Relaxed surfaces of FeCo2B (Pnma)

Miller indices refer to the conventional cell with roughly a = 5.2 Å, b = 6.6 Å, c = 4.4 Å. A slab's termination, or an adsorbate's site, needn't be the most stable one. Unless it was free, the lattice is the bulk crystal's, which may come from another functional.

A (110) slab with CO added as an adsorbate (B24CCo48Fe24O, net moment 118.4 μB), relaxed in RPBE with the first 48 atoms held:
98
Lattice="-8.922 0 0 -4.461 -8.487 0 0 0 25.5257" pbc="T T F"
B -10.736 -6.933 5.964
B -6.275 -6.933 5.964
Co -5.087 -0.064 5.993
Co -0.626 -0.064 5.993
Fe -6.167 -2.361 6.302
Fe -1.706 -2.361 6.302
Fe -8.285 -6.378 6.407
Fe -3.824 -6.378 6.407
Co -10.528 -4.952 6.367
Co -6.067 -4.952 6.367
Co -8.285 -3.825 6.47
Co -3.824 -3.825 6.47
B -8.457 -1.839 6.562
B -3.996 -1.839 6.562
Co -7.321 -0.144 6.818
Co -2.86 -0.144 6.818
B -9.278 -5.218 7.929
B -4.817 -5.218 7.929
Co -10.445 -6.913 7.962
Co -5.984 -6.913 7.962
Fe -4.985 -0.689 8.286
Fe -0.524 -0.689 8.286
Co -9.644 -3.223 8.361
Co -5.183 -3.223 8.361
Co -7.408 -2.181 8.429
Co -2.947 -2.181 8.429
Fe -7.291 -4.744 8.489
Fe -2.83 -4.744 8.489
Co -8.227 -7.001 8.946
Co -3.766 -7.001 8.946
B -7.024 -0.209 8.853
B -2.563 -0.209 8.853
Co -9.598 -5.244 9.967
Co -5.137 -5.244 9.967
B -6.365 -3.563 10.009
B -1.904 -3.563 10.009
Fe -10.589 -7.502 10.417
Fe -6.128 -7.502 10.417
Co -6.033 -1.576 10.388
Co -1.572 -1.576 10.388
Co -8.258 -0.539 10.524
Co -3.797 -0.539 10.524
Fe -8.366 -3.095 10.561
Fe -3.905 -3.095 10.561
B -8.566 -7.044 10.964
B -4.105 -7.044 10.964
Co -7.37 -5.345 10.996
Co -2.909 -5.345 10.996
Co -10.477 -3.58 12.03
Co -6.016 -3.58 12.033
B -9.281 -1.886 12.066
B -4.817 -1.883 12.059
Co -9.585 -8.388 12.495
Co -5.127 -8.388 12.5
Fe -9.476 -5.829 12.464
Fe -5.019 -5.829 12.464
Co -11.811 -7.35 12.633
Co -7.352 -7.348 12.638
Fe -7.26 -1.425 12.608
Fe -2.792 -1.426 12.609
B -11.481 -5.361 13.014
B -7.024 -5.364 13.023
Co -8.25 -3.683 13.067
Co -3.788 -3.679 13.065
Co -9.612 -1.923 14.092
Co -5.162 -1.922 14.077
B -6.356 -0.22 14.16
B -1.896 -0.231 14.171
Fe -10.57 -4.167 14.536
Fe -6.092 -4.181 14.542
Co -10.442 -6.726 14.591
Co -5.972 -6.743 14.588
Fe -12.852 -8.235 14.735
Fe -8.399 -8.242 14.723
Co -8.203 -5.708 14.682
Co -3.74 -5.701 14.66
B -8.574 -3.718 15.109
B -4.092 -3.708 15.109
Co -7.397 -2.013 15.065
Co -2.941 -2.013 15.069
Co -6.051 -0.283 16.188
Co -1.601 -0.283 16.202
B -9.349 -7.058 16.396
B -4.912 -7.079 16.444
Co -9.573 -5.096 16.595
Co -5.083 -5.085 16.556
Fe -9.543 -2.51 16.637
Fe -5.073 -2.536 16.615
Fe -11.696 -6.557 16.743
Fe -7.181 -6.546 16.718
Co -7.299 -3.95 16.665
Co -2.832 -3.941 16.744
Co -8.285 -0.36 17.027
Co -3.836 -0.333 17.034
B -7.086 -1.967 17.06
B -2.669 -1.951 17.062
C -10.613 -4.779 18.129
O -10.654 -4.857 19.313
